Relaxed structures from a DFT study of Cl on N's site in ScAl7N8 (Cm)

They can include metastable forms and reference structures, such as a clean host or a free molecule. Learned potentials proposed many of the starting structures, and made any amorphous part.

A periodic cell (Al28ClN31Sc4, charge +2), relaxed in r2SCAN:
64
Lattice="-5.0116 6.3218 5.4805 5.0116 6.3218 -5.4805 -5.0257 6.3218 -5.484" pbc="T T T"
Al 0.043 11.048 -8.173
N -0.643 9.476 -7.42
Al -2.522 9.451 -7.288
Al -2.437 12.642 -7.306
N -0.532 12.642 -7.305
Al -0.71 6.321 -5.467
Cl 1.914 6.32 -5.463
Al -4.981 9.505 -5.479
N -3.061 9.48 -5.472
Sc 0.004 9.468 -5.486
N 2.086 9.505 -5.479
N -2.951 12.642 -5.492
Al -4.981 15.779 -5.478
N -3.06 15.803 -5.473
Al -2.472 11.057 -4.593
Al -2.472 14.226 -4.592
N -0.655 7.851 -4.464
N -5.533 7.986 -4.492
Al -2.524 7.969 -4.475
N -5.614 10.965 -4.502
N -0.596 11.147 -4.507
N -5.614 14.319 -4.502
N -5.533 17.298 -4.492
Al 2.696 8.207 -4.354
N -3.078 11.032 -2.767
Al 0.039 11.05 -2.759
N -3.079 14.251 -2.766
N -3.085 4.72 -2.687
N 1.945 4.73 -2.698
Al 0.025 4.757 -2.733
Al -4.968 7.914 -2.693
N -3.085 7.921 -2.687
Al 0.026 7.883 -2.733
N 1.946 7.91 -2.697
Al -5 11.046 -2.746
Al -5.001 14.238 -2.745
Al -2.392 12.642 -2.189
N -0.613 6.32 -1.942
N -5.653 9.487 -1.94
Al -7.507 12.642 -1.938
N -5.603 12.642 -1.868
N -0.577 12.642 -1.945
Al -2.421 3.156 -1.823
N -0.518 3.156 -1.827
Al -2.496 6.32 -1.834
Al -7.532 9.512 -1.808
Al -2.42 9.484 -1.823
N -0.517 9.485 -1.827
Al -4.992 6.32 0.021
N -3.041 6.32 0.006
Sc 0.003 6.32 -0.003
Sc -5.007 9.493 -0.005
N -2.925 9.457 0.002
Sc -9.944 12.643 -0.016
N -7.812 12.641 -0.008
Al -2.463 4.766 0.922
Al -2.463 7.873 0.923
N -5.608 7.815 0.973
Al -7.536 10.992 1.006
N -5.666 11.112 1.016
Al -2.315 10.755 1.127
N -3.083 4.739 2.73
Al -4.973 7.913 2.721
N -3.084 7.901 2.731

A periodic cell (Al28ClN31Sc4), relaxed in r2SCAN:
64
Lattice="-5.0116 6.3218 5.4805 5.0116 6.3218 -5.4805 -5.0257 6.3218 -5.484" pbc="T T T"
Al 0.08 11.019 -8.102
N -0.619 9.449 -7.361
Al -2.504 9.484 -7.314
Al -2.424 12.642 -7.333
N -0.51 12.642 -7.283
Al -0.903 6.324 -5.461
Al -4.949 9.547 -5.473
N -3.046 9.542 -5.494
Sc -4.991 12.642 -5.477
N -2.918 12.642 -5.496
Al -4.945 15.737 -5.471
N -3.041 15.743 -5.495
Sc 4.937 6.319 -5.431
Sc 0.046 9.39 -5.43
N 2.159 9.387 -5.43
Al -2.435 11.076 -4.578
Al -2.434 14.209 -4.578
Al -2.671 7.996 -4.454
N -5.603 10.987 -4.5
N -0.556 11.124 -4.516
N -5.602 14.298 -4.5
N -0.801 7.869 -4.415
Al 2.825 7.877 -4.436
N -5.325 8.091 -4.42
N -5.315 17.19 -4.416
Al 0.04 11.043 -2.755
N -3.072 11.052 -2.753
N -3.071 14.234 -2.755
N 1.961 4.749 -2.735
Al 0.023 4.763 -2.749
Al 0.021 7.88 -2.747
N 1.96 7.892 -2.734
Al -5.021 11.066 -2.737
Al -5.021 14.218 -2.736
N -3.063 4.708 -2.598
Al -4.935 7.943 -2.625
N -3.066 7.936 -2.598
Al -7.602 12.642 -1.953
Al -2.405 12.642 -2.034
N -0.557 12.644 -1.975
N -0.589 6.321 -1.923
N -5.631 9.513 -1.884
N -5.737 12.641 -1.935
Al -2.402 3.128 -1.781
N -0.502 3.159 -1.817
Al -2.47 6.322 -1.794
Al -7.515 9.48 -1.835
Al -2.403 9.515 -1.779
N -0.501 9.484 -1.814
Cl -3.716 12.663 -0.112
Al -4.963 6.321 0.04
N -3.017 6.322 0.046
Sc -4.967 9.573 0.048
N -7.881 12.644 -0.007
N -2.854 9.581 0.052
Al -2.445 4.702 0.937
Al -2.445 7.942 0.938
N -5.567 7.839 0.964
Al -7.68 10.969 1.025
Al -2.178 11.087 1.044
N -5.807 11.099 1.061
N -3.098 4.709 2.727
Al -4.97 7.922 2.725
N -3.096 7.932 2.728

A periodic cell (Al28ClN31Sc4, charge -2, atomic moments summing to 0.9 μB), relaxed in r2SCAN:
64
Lattice="-5.0116 6.3218 5.4805 5.0116 6.3218 -5.4805 -5.0257 6.3218 -5.484" pbc="T T T"
Al 0.086 11.015 -8.101
N -0.615 9.441 -7.376
Al -2.413 12.642 -7.412
Al -2.496 9.502 -7.343
N -0.501 12.644 -7.289
Al -4.94 9.549 -5.486
N -3.04 9.568 -5.518
Sc -4.959 12.642 -5.499
N -2.891 12.641 -5.539
Al -4.94 15.732 -5.493
N -3.043 15.711 -5.525
Al -0.974 6.312 -5.442
Sc 0.035 9.358 -5.444
N 2.138 9.409 -5.425
Al -2.425 11.093 -4.572
N -0.545 11.109 -4.56
Al -2.423 14.193 -4.576
Al 2.859 7.823 -4.55
Al -2.761 7.998 -4.46
N -5.588 11.001 -4.515
N -5.586 14.283 -4.515
N -0.874 7.878 -4.412
N -5.252 8.115 -4.409
N -5.223 17.173 -4.413
N 1.957 4.739 -2.782
Al 0.009 4.762 -2.773
Al 0.017 7.879 -2.777
N 1.957 7.899 -2.783
Al 0.078 11.021 -2.803
N -3.056 11.096 -2.756
N -3.056 14.193 -2.757
Al -5.002 11.092 -2.737
Al -5.003 14.197 -2.737
N -3.062 4.691 -2.56
Al -4.928 7.951 -2.625
N -3.06 7.95 -2.569
N -0.382 12.643 -2.125
Al -7.662 12.644 -1.956
N -0.586 6.323 -1.936
Al -7.503 9.458 -1.863
N -5.621 9.527 -1.89
N -5.776 12.645 -1.938
Al -2.393 3.07 -1.765
N -0.489 3.162 -1.832
Al -2.47 6.32 -1.796
N -0.489 9.479 -1.839
Al -2.39 9.572 -1.77
Al -2.259 12.645 -1.822
Al -4.957 6.323 0.029
N -3.009 6.322 0.048
Sc -4.968 9.615 0.042
N -7.922 12.646 -0.022
Cl -3.838 12.602 -0.029
Sc -0.19 12.648 -0.03
N -2.858 9.55 0.054
Al -2.434 4.696 0.925
N -5.554 7.859 0.92
Al -2.43 7.943 0.926
Al -2.146 11.14 0.931
Al -7.801 10.962 1.021
N -5.907 11.072 1.079
N -3.065 4.683 2.704
Al -4.935 7.943 2.678
N -3.067 7.958 2.702

A periodic cell (Al28ClN31Sc4, charge -4), relaxed in r2SCAN:
64
Lattice="-5.0116 6.3218 5.4805 5.0116 6.3218 -5.4805 -5.0257 6.3218 -5.484" pbc="T T T"
Al 0.116 11.01 -8.094
Al -2.387 12.643 -7.523
N -0.611 9.437 -7.394
Al -2.49 9.522 -7.373
Al -2.491 15.762 -7.372
N -0.476 12.641 -7.282
N -3.018 9.602 -5.56
N -2.871 12.643 -5.59
N -3.017 15.683 -5.557
Al -4.915 9.556 -5.515
Sc -4.931 12.642 -5.52
Al -4.915 15.727 -5.514
Al -1.027 6.321 -5.44
Sc 0.014 9.333 -5.447
N 2.111 9.423 -5.408
Al 2.887 7.76 -4.629
Al -2.421 11.106 -4.593
N -0.544 11.101 -4.567
Al -2.421 14.177 -4.59
Al -2.877 8.011 -4.455
N -5.592 11.003 -4.545
N -5.592 14.281 -4.545
N -0.949 7.893 -4.403
N -5.062 8.133 -4.407
N -5.066 17.149 -4.407
N 1.933 4.729 -2.804
Al -0.001 4.762 -2.794
Al -0.004 7.878 -2.794
N 1.93 7.913 -2.801
Al 0.095 11.004 -2.816
Al -5.007 11.097 -2.755
N -3.072 11.106 -2.798
Al -5.008 14.184 -2.755
N -3.073 14.177 -2.797
Al -4.896 7.95 -2.614
N -3.035 4.673 -2.514
N -3.037 7.967 -2.511
N -0.243 12.641 -2.164
Al -7.743 12.641 -1.963
N -5.819 12.64 -1.962
N -0.585 6.319 -1.941
N -5.623 9.523 -1.914
N -0.478 3.167 -1.85
Al -2.466 6.32 -1.781
N -0.479 9.474 -1.847
Al -2.375 2.989 -1.731
Al -2.377 9.651 -1.73
Al -2.175 12.641 -1.725
Al -4.955 6.319 0.037
Sc -4.999 9.624 0.032
N -7.942 12.641 -0.035
Sc -0.231 12.641 -0.033
Cl -3.892 12.659 -0.018
N -3.013 6.32 0.063
N -2.904 9.542 0.073
Al -2.125 11.204 0.85
Al -2.437 4.69 0.915
N -5.555 7.859 0.914
Al -2.438 7.951 0.915
Al -7.881 10.952 1.025
N -5.952 11.072 1.074
N -3.05 4.657 2.686
Al -4.917 7.957 2.665
N -3.05 7.982 2.685

A periodic cell (Al28ClN31Sc4, charge -3, atomic moments summing to 0.4 μB), relaxed in r2SCAN:
64
Lattice="-5.0116 6.3218 5.4805 5.0116 6.3218 -5.4805 -5.0257 6.3218 -5.484" pbc="T T T"
Al 0.09 11.014 -8.098
Al -2.401 12.64 -7.465
N -0.606 9.434 -7.374
Al -2.491 9.518 -7.365
N -0.488 12.644 -7.28
Al -2.503 15.779 -7.331
N -3.039 9.583 -5.551
N -2.875 12.641 -5.554
Cl 1.148 6.349 -5.491
Al -4.933 9.56 -5.5
Sc -4.938 12.646 -5.506
Al -4.939 15.737 -5.488
N -3.04 15.703 -5.514
Al -0.997 6.327 -5.431
Sc 0.045 9.336 -5.44
N 2.156 9.391 -5.414
Al -2.422 11.085 -4.595
N -0.538 11.094 -4.564
Al -2.421 14.183 -4.567
Al 2.885 7.795 -4.488
Al -2.829 8.011 -4.457
N -5.593 11.01 -4.529
N -5.586 14.28 -4.517
N -0.921 7.901 -4.401
N -5.16 8.135 -4.404
N -5.172 17.173 -4.406
N 1.941 4.738 -2.798
Al 0.005 4.762 -2.779
Al -0.01 7.883 -2.771
N 1.927 7.919 -2.754
Al 0.086 11.016 -2.803
N -3.079 11.07 -2.801
Al -5.015 11.088 -2.747
Al -4.998 14.183 -2.735
N -3.048 14.164 -2.744
Al -4.908 7.954 -2.61
N -3.058 4.685 -2.541
N -3.051 7.956 -2.539
N -0.322 12.652 -2.15
Al -7.699 12.646 -1.955
N -0.592 6.318 -1.931
N -5.634 9.524 -1.895
N -5.797 12.64 -1.942
Al -2.391 3.048 -1.76
N -0.493 3.158 -1.839
Al -2.474 6.321 -1.783
N -0.484 9.478 -1.832
Al -2.218 12.546 -1.795
Al -2.384 9.611 -1.742
Al -4.956 6.319 0.037
Sc -4.983 9.618 0.039
N -7.929 12.645 -0.025
Sc -0.206 12.639 -0.029
N -3.011 6.314 0.06
N -2.892 9.541 0.064
Al -2.433 4.687 0.925
N -5.556 7.86 0.915
Al -2.435 7.949 0.924
Al -2.142 11.206 0.854
Al -7.83 10.966 1.026
N -5.922 11.081 1.077
N -3.059 4.672 2.701
Al -4.923 7.951 2.667
N -3.056 7.972 2.696

A periodic cell (Al28ClN31Sc4, charge -1, atomic moments summing to 0.4 μB), relaxed in r2SCAN:
64
Lattice="-5.0116 6.3218 5.4805 5.0116 6.3218 -5.4805 -5.0257 6.3218 -5.484" pbc="T T T"
Al 0.083 11.013 -8.101
N -0.624 9.443 -7.365
Al -2.423 12.639 -7.361
Al -2.506 9.487 -7.303
N -0.512 12.636 -7.28
Sc 4.863 6.339 -5.48
Cl 1.215 6.374 -5.513
Al -4.957 9.542 -5.468
N -3.056 9.556 -5.476
Sc -4.976 12.639 -5.479
N -2.907 12.642 -5.51
Al -4.932 15.727 -5.482
N -3.036 15.722 -5.515
Al -0.952 6.323 -5.436
Sc 0.032 9.371 -5.435
N 2.136 9.426 -5.427
Al -2.428 14.2 -4.573
Al 2.807 7.85 -4.549
N -5.589 10.992 -4.491
Al -2.432 11.094 -4.546
N -0.553 11.112 -4.54
N -5.596 14.291 -4.502
N -0.852 7.879 -4.397
Al -2.719 7.994 -4.445
N -5.328 8.086 -4.408
N -5.266 17.176 -4.419
Al 0.01 4.759 -2.755
Al 0.018 7.874 -2.755
N 1.963 7.887 -2.773
Al 0.071 11.015 -2.789
N -3.068 14.228 -2.764
N 1.953 4.735 -2.734
Al -4.999 11.087 -2.719
N -3.044 11.107 -2.706
Al -5.01 14.205 -2.731
N -3.063 4.699 -2.579
Al -4.951 7.938 -2.621
N -3.081 7.945 -2.578
N -0.433 12.618 -2.07
N -0.59 6.319 -1.921
Al -7.501 9.463 -1.857
N -5.619 9.52 -1.882
Al -7.632 12.637 -1.949
N -5.756 12.64 -1.921
Al -2.299 12.714 -1.877
Al -2.395 3.095 -1.766
N -0.491 3.155 -1.819
Al -2.475 6.322 -1.794
Al -2.402 9.538 -1.773
N -0.498 9.477 -1.821
Al -4.958 6.316 0.038
Sc -4.97 9.589 0.05
N -7.915 12.645 -0.009
N -3.009 6.33 0.052
N -2.849 9.584 0.06
Al -2.437 4.707 0.936
N -5.558 7.847 0.944
Al -2.437 7.949 0.936
Al -7.744 10.963 1.024
Al -2.152 11.086 1.041
N -5.858 11.082 1.071
N -3.072 4.689 2.716
Al -4.945 7.924 2.703
N -3.075 7.944 2.722

A periodic cell (Al28ClN31Sc4, charge +1, atomic moments summing to 0.5 μB), relaxed in r2SCAN:
64
Lattice="-5.0116 6.3218 5.4805 5.0116 6.3218 -5.4805 -5.0257 6.3218 -5.484" pbc="T T T"
Sc -0.057 12.64 -10.89
Al 0.068 11.025 -8.128
N -0.629 9.458 -7.376
Al -2.512 9.464 -7.296
Al -2.42 12.643 -7.33
N -0.51 12.642 -7.289
N -2.844 6.321 -5.472
Al -0.789 6.322 -5.465
Al -4.957 9.543 -5.471
N -3.046 9.511 -5.479
Sc -5.002 12.642 -5.482
N -2.928 12.643 -5.5
Al -4.954 15.74 -5.469
N -3.043 15.774 -5.48
Sc 0.024 9.437 -5.445
N 2.12 9.443 -5.442
Al -2.452 11.067 -4.589
Al -2.45 14.219 -4.589
Al -2.587 7.979 -4.463
N -5.613 10.988 -4.496
N -0.577 11.142 -4.494
N -5.612 14.295 -4.496
N -0.718 7.854 -4.439
Al 2.764 8.048 -4.376
N -5.429 8.085 -4.44
N -5.418 17.194 -4.435
N -3.084 11.034 -2.769
N -3.084 14.253 -2.77
N 1.949 4.735 -2.706
Al 0.023 4.76 -2.736
Al -4.947 7.936 -2.651
Al 0.022 7.882 -2.734
N 1.948 7.908 -2.705
Al -5.018 11.057 -2.738
Al 0.031 11.053 -2.735
Al -5.018 14.229 -2.737
N -3.069 4.712 -2.64
N -3.071 7.931 -2.641
Al -2.421 12.644 -2.158
N -0.604 6.321 -1.931
N -5.64 9.504 -1.898
Al -7.564 12.643 -1.925
N -5.677 12.642 -1.892
N -0.604 12.643 -1.923
Al -2.413 3.143 -1.794
N -0.512 3.16 -1.814
Al -2.484 6.322 -1.809
Al -7.522 9.501 -1.816
Al -2.414 9.5 -1.793
N -0.512 9.483 -1.813
Cl -3.418 12.654 -0.09
Al -4.979 6.322 0.04
N -3.033 6.323 0.031
Sc -4.986 9.528 0.035
N -2.889 9.526 0.039
Al -2.458 4.738 0.938
Al -2.458 7.907 0.938
N -5.587 7.823 0.986
Al -7.599 10.985 1.017
N -5.727 11.111 1.039
Al -2.239 10.922 1.104
N -3.098 4.73 2.739
Al -4.98 7.911 2.745
N -3.098 7.912 2.739

A periodic cell (Al28ClN31Sc4, charge +2), relaxed in r2SCAN:
64
Lattice="-5.0116 6.3218 5.4805 5.0116 6.3218 -5.4805 -5.0257 6.3218 -5.484" pbc="T T T"
Al -0.027 10.966 -8.279
N -0.649 9.462 -7.431
Al -2.503 9.449 -7.305
Al -2.375 12.645 -7.315
N -0.392 12.645 -7.311
N -2.921 6.323 -5.474
Al 0.035 6.323 -5.461
N 1.973 6.323 -5.468
Al -4.981 9.491 -5.459
N -3.036 9.483 -5.466
Sc 0.001 9.504 -5.524
N 2.068 9.494 -5.486
N -2.861 12.644 -5.491
Al -4.982 15.799 -5.46
N -3.036 15.806 -5.466
Al -0.05 12.645 -5.351
Sc -4.894 12.644 -5.297
Al 2.569 7.915 -4.583
N -0.571 7.829 -4.499
Al -2.469 7.892 -4.534
N -5.608 8 -4.537
N -5.61 10.979 -4.491
Al -2.45 11.045 -4.52
N -0.588 11.122 -4.462
Al -2.451 14.244 -4.52
N -5.611 14.31 -4.492
N -5.609 17.289 -4.536
Al 0.184 4.468 -2.882
Al 0.185 8.177 -2.88
Al -5.037 8.003 -2.798
N -3.135 4.7 -2.742
N 2.001 4.753 -2.726
N -3.134 7.946 -2.742
N 2.002 7.893 -2.726
Al -4.989 11.053 -2.718
N -3.088 11.052 -2.728
Al 0.034 11.117 -2.713
Al -4.989 14.237 -2.719
N -3.088 14.238 -2.728
Cl -0.775 6.323 -1.984
N -5.662 9.507 -1.949
N -0.639 12.645 -1.92
N -0.522 3.138 -1.818
Al -2.45 3.161 -1.831
Al -3.198 6.323 -1.812
Al -7.515 9.518 -1.825
Al -2.45 9.484 -1.831
N -0.523 9.508 -1.819
Al -7.45 12.645 -1.824
N -5.538 12.645 -1.824
Al -2.52 12.645 -1.843
Sc -5.011 9.463 -0.044
N -2.945 9.474 -0.006
Sc -10.007 12.644 -0.009
N -3.114 6.323 0.061
Al -2.477 4.736 0.95
Al -2.478 7.909 0.949
Al -7.481 11.076 0.947
Al -2.444 11.052 0.897
N -5.6 7.845 1.019
N -5.582 11.139 0.98
N -3.078 4.76 2.763
Al -4.978 7.852 2.768
N -3.078 7.886 2.764

A periodic cell (Al28ClN31Sc4), relaxed in r2SCAN:
64
Lattice="-5.0116 6.3218 5.4805 5.0116 6.3218 -5.4805 -5.0257 6.3218 -5.484" pbc="T T T"
Al -0.134 10.925 -8.276
N -0.624 9.39 -7.389
Al -2.473 9.403 -7.303
Al -2.612 12.636 -7.328
N -0.433 12.635 -7.315
N -2.896 6.313 -5.455
N 1.992 6.313 -5.463
Al -4.965 9.513 -5.472
N -3.015 9.469 -5.459
Sc 0.012 9.454 -5.463
N 2.08 9.514 -5.498
Sc -4.838 12.635 -5.539
Al -4.966 15.757 -5.47
N -3.014 15.8 -5.46
Al 0.042 6.312 -5.421
N -2.75 12.635 -5.417
Al -0.185 12.635 -5.325
Al 2.596 7.939 -4.616
N -5.592 8.013 -4.579
N -5.595 17.256 -4.578
Al -2.46 7.876 -4.483
N -5.585 11.02 -4.514
Al -2.446 11.026 -4.491
N -5.585 14.25 -4.513
Al -2.446 14.244 -4.49
N -0.542 7.786 -4.409
N -0.597 11.077 -4.429
N 2.151 4.644 -2.788
N -3.255 4.655 -2.759
Al -5.142 8.022 -2.796
N -3.25 7.97 -2.757
N 2.157 7.984 -2.791
Al 0.263 4.732 -2.727
Al 0.268 7.889 -2.723
N -3.061 11.038 -2.7
Al -4.964 11.073 -2.737
Al 0.054 11.056 -2.699
Al -4.966 14.197 -2.735
N -3.063 14.232 -2.699
Cl -1.282 6.309 -1.887
N -5.633 9.557 -1.91
N -0.602 12.634 -1.92
Al -2.446 3.196 -1.839
N -0.487 3.205 -1.827
Al -3.43 6.313 -1.789
Al -2.443 9.431 -1.838
N -0.484 9.418 -1.826
Al -7.481 9.545 -1.824
Al -7.428 12.635 -1.806
N -5.518 12.635 -1.796
Al -2.487 12.635 -1.835
N -2.932 9.434 -0.018
Sc -4.999 9.493 0.017
Sc -9.981 12.634 0.002
N -3.263 6.314 0.114
Al -2.479 4.769 0.938
Al -2.48 7.858 0.94
Al -2.419 11.008 0.866
Al -7.474 11.071 0.997
N -5.608 7.871 1.052
N -5.556 11.16 1.068
N -3.057 4.769 2.774
Al -4.958 7.89 2.781
N -3.058 7.856 2.775

A periodic cell (Al28ClN31Sc4, charge -2), relaxed in r2SCAN:
64
Lattice="-5.0116 6.3218 5.4805 5.0116 6.3218 -5.4805 -5.0257 6.3218 -5.484" pbc="T T T"
Al -0.191 10.908 -8.306
Al -2.45 9.396 -7.297
N -0.606 9.376 -7.345
Al -2.699 12.631 -7.349
N -0.426 12.635 -7.35
Sc -4.772 12.689 -5.591
N 2.01 6.313 -5.474
N 2.071 9.518 -5.513
Al -4.958 9.571 -5.507
N -2.966 15.822 -5.465
N -2.879 6.317 -5.443
Sc 0.009 9.422 -5.409
N -2.987 9.456 -5.449
N -2.654 12.645 -5.419
Al -0.262 12.644 -5.368
Al 0.055 6.315 -5.35
N -5.56 8.025 -4.617
Al 2.621 7.951 -4.635
N -5.565 17.217 -4.641
N -5.611 11.022 -4.505
Al -2.439 11.027 -4.504
N -5.632 14.263 -4.459
Al -2.433 14.263 -4.504
Al -2.438 7.867 -4.447
N -0.59 11.08 -4.447
N -0.527 7.771 -4.302
N -3.315 4.627 -2.794
N 2.246 4.607 -2.837
Al -5.165 8.021 -2.813
N 2.213 7.996 -2.835
Al -4.985 11.088 -2.751
N -3.26 7.97 -2.749
N -3.09 11.062 -2.724
Al 0.046 11.096 -2.722
Al -4.977 14.195 -2.725
N -3.075 14.229 -2.718
Al 0.316 4.737 -2.595
Al 0.277 7.908 -2.503
Al -2.458 3.205 -1.857
Al -2.469 9.455 -1.856
N -5.621 9.567 -1.913
N -0.568 9.559 -1.875
Al -2.492 12.642 -1.851
N -0.61 12.656 -1.933
N -0.517 3.143 -1.847
Cl -1.34 6.118 -1.825
Al -3.452 6.301 -1.799
Al -7.47 9.536 -1.838
Al -7.419 12.637 -1.794
N -5.514 12.636 -1.753
Al 0.069 9.33 -0.076
N -2.96 9.431 -0.036
Sc -5.018 9.521 0.029
Sc -9.972 12.621 -0.012
N -3.317 6.323 0.12
Al -2.386 10.986 0.828
Al -2.481 4.786 0.919
Al -2.496 7.855 0.933
N -5.596 7.887 1.046
Al -7.457 11.073 1.014
N -5.524 11.16 1.131
N -3.057 4.78 2.776
Al -4.962 7.893 2.773
N -3.061 7.852 2.788

A periodic cell (Al28ClN31Sc4, charge -2, atomic moments summing to 1 μB), relaxed in r2SCAN:
64
Lattice="-5.0116 6.3218 5.4805 5.0116 6.3218 -5.4805 -5.0257 6.3218 -5.484" pbc="T T T"
Al -0.155 10.903 -8.309
N -0.607 9.381 -7.369
Al -2.601 12.634 -7.399
N -0.447 12.634 -7.375
Al -2.459 9.394 -7.302
Sc -4.689 12.634 -5.644
N 2.018 6.312 -5.467
N -2.974 9.44 -5.454
N 2.059 9.522 -5.514
Al -4.958 9.641 -5.522
N -2.601 12.635 -5.456
Al -4.958 15.628 -5.523
N -2.975 15.829 -5.455
N -2.896 6.313 -5.435
Sc -0.003 9.426 -5.43
Al -0.293 12.635 -5.357
Al 0.064 6.311 -5.348
Al 2.623 7.968 -4.64
N -5.562 8.062 -4.631
N -5.561 17.206 -4.632
Al -2.443 7.865 -4.458
N -5.652 11.05 -4.459
Al -2.438 11.005 -4.512
N -5.651 14.219 -4.461
Al -2.439 14.264 -4.512
N -0.592 11.063 -4.427
N -0.527 7.775 -4.34
N 2.224 4.604 -2.828
N -3.276 4.654 -2.76
Al -5.166 8.043 -2.828
N -3.276 7.973 -2.761
N 2.223 8.019 -2.829
Al -4.994 11.092 -2.734
N -3.086 11.052 -2.726
Al 0.039 11.059 -2.699
Al -4.995 14.179 -2.735
N -3.086 14.218 -2.726
Al 0.311 4.778 -2.597
Al 0.31 7.848 -2.597
Al -2.463 3.192 -1.853
N -0.536 3.158 -1.86
Al -2.462 9.435 -1.852
N -0.535 9.469 -1.86
N -5.619 9.566 -1.89
N -0.618 12.635 -1.924
Al -3.461 6.314 -1.785
Cl -1.314 6.315 -1.829
Al -7.47 9.552 -1.822
Al -7.429 12.634 -1.783
Al -2.497 12.635 -1.849
N -5.519 12.636 -1.736
N -2.953 9.424 -0.033
Sc -5.015 9.522 0.05
Sc -9.986 12.635 0.001
N -3.346 6.313 0.119
Al -2.388 10.978 0.841
Al -2.502 4.79 0.938
Al -2.5 7.834 0.938
Al -7.455 11.083 1.023
N -5.605 7.885 1.053
N -5.539 11.171 1.141
N -3.074 4.78 2.795
N -3.075 7.845 2.795
Al -4.973 7.889 2.781

A periodic cell (Al28ClN31Sc4, charge -4), relaxed in r2SCAN:
64
Lattice="-5.0116 6.3218 5.4805 5.0116 6.3218 -5.4805 -5.0257 6.3218 -5.484" pbc="T T T"
Al -0.187 10.892 -8.345
N -0.592 9.373 -7.372
Al -2.605 12.634 -7.426
N -0.445 12.636 -7.413
Al -2.45 9.403 -7.294
Al -4.917 9.766 -5.601
Sc -4.612 12.633 -5.64
Al -4.916 15.496 -5.597
N 2.013 9.524 -5.525
N -2.516 12.629 -5.473
N -2.88 6.315 -5.411
N -2.863 9.378 -5.432
Sc -0.057 9.402 -5.407
Al -0.355 12.634 -5.378
N -2.847 15.899 -5.434
Al 0.103 6.314 -5.294
Al 2.658 7.994 -4.676
N -5.523 8.103 -4.69
N -5.522 17.162 -4.691
Al -2.444 10.985 -4.54
Al -2.45 14.281 -4.547
Al -2.4 7.84 -4.418
N -5.718 11.069 -4.431
N -0.591 11.064 -4.426
N -5.726 14.195 -4.428
N -0.484 7.756 -4.274
N 2.312 4.596 -2.871
N 2.308 8.031 -2.87
Al -5.195 8.056 -2.865
N -3.297 4.66 -2.762
N -3.295 7.965 -2.76
N -3.118 11.067 -2.755
N -3.121 14.202 -2.758
Al -5.022 11.104 -2.742
Al 0.01 11.06 -2.695
Al -5.026 14.164 -2.741
Al 0.361 4.764 -2.478
Al 0.36 7.866 -2.479
N -0.62 3.108 -1.89
Al -2.508 3.182 -1.865
Al -2.508 9.442 -1.863
N -0.619 9.518 -1.886
N -5.601 9.574 -1.894
Al -2.51 12.636 -1.873
N -0.637 12.634 -1.929
Al -3.473 6.312 -1.781
Cl -1.315 6.31 -1.765
Al -7.458 9.546 -1.815
Al -7.435 12.636 -1.762
N -5.525 12.633 -1.693
N -3.003 9.425 -0.043
Sc -9.975 12.634 -0.008
N -2.963 12.635 -0.003
N -3.396 6.311 0.123
Sc -5.077 9.546 0.073
Al -2.353 10.953 0.804
Al -2.542 4.794 0.942
Al -2.548 7.831 0.942
N -5.606 7.881 1.054
Al -7.408 11.114 1.063
N -5.492 11.196 1.209
N -3.102 4.78 2.819
N -3.105 7.847 2.82
Al -5.004 7.887 2.785

A periodic cell (Al28ClN31Sc4, charge -3, atomic moments summing to 0.4 μB), relaxed in r2SCAN:
64
Lattice="-5.0116 6.3218 5.4805 5.0116 6.3218 -5.4805 -5.0257 6.3218 -5.484" pbc="T T T"
Al -0.177 10.889 -8.326
N -0.601 9.371 -7.354
Al -2.639 12.632 -7.402
N -0.439 12.629 -7.388
Al -2.449 9.39 -7.299
Sc -4.677 12.651 -5.61
N 2.045 9.517 -5.521
Al -4.953 9.653 -5.539
N -2.571 12.632 -5.453
N -2.893 6.318 -5.426
N -2.953 9.434 -5.446
Sc -0.015 9.413 -5.407
Al -0.326 12.637 -5.376
N -2.911 15.857 -5.443
Al 0.072 6.318 -5.319
Al 2.636 7.967 -4.657
N -5.548 8.051 -4.655
N -5.545 17.172 -4.662
N -5.678 11.034 -4.458
Al -2.441 11.007 -4.513
Al -2.443 14.269 -4.522
Al -2.435 7.862 -4.44
N -0.594 11.069 -4.435
N -5.689 14.216 -4.432
N -0.516 7.773 -4.295
N 2.267 4.588 -2.85
N 2.262 8.014 -2.858
N -3.296 4.648 -2.767
Al -5.188 8.037 -2.84
N -3.291 7.971 -2.76
Al -5.016 11.096 -2.743
N -3.116 11.066 -2.739
Al 0.018 11.079 -2.706
Al -5.008 14.173 -2.732
N -3.1 14.216 -2.734
Al 0.335 4.767 -2.556
Al 0.322 7.897 -2.48
N -0.56 3.142 -1.867
Al -2.477 3.192 -1.86
Al -2.499 9.451 -1.86
N -0.611 9.545 -1.888
N -5.617 9.567 -1.899
Al -2.509 12.636 -1.859
N -0.632 12.649 -1.932
Al -3.465 6.309 -1.785
Cl -1.327 6.269 -1.819
Al -7.47 9.538 -1.823
Al -7.435 12.632 -1.776
N -5.527 12.632 -1.717
Al 0.09 9.218 -0.109
N -2.99 9.419 -0.04
Sc -9.986 12.612 -0.011
N -2.987 12.627 0.006
N -3.367 6.31 0.122
Sc -5.053 9.533 0.055
Al -2.371 10.954 0.821
Al -2.517 4.788 0.934
Al -2.524 7.833 0.939
Al -7.443 11.094 1.037
N -5.606 7.883 1.054
N -5.523 11.181 1.164
N -3.089 4.777 2.801
N -3.09 7.844 2.807
Al -4.986 7.895 2.782
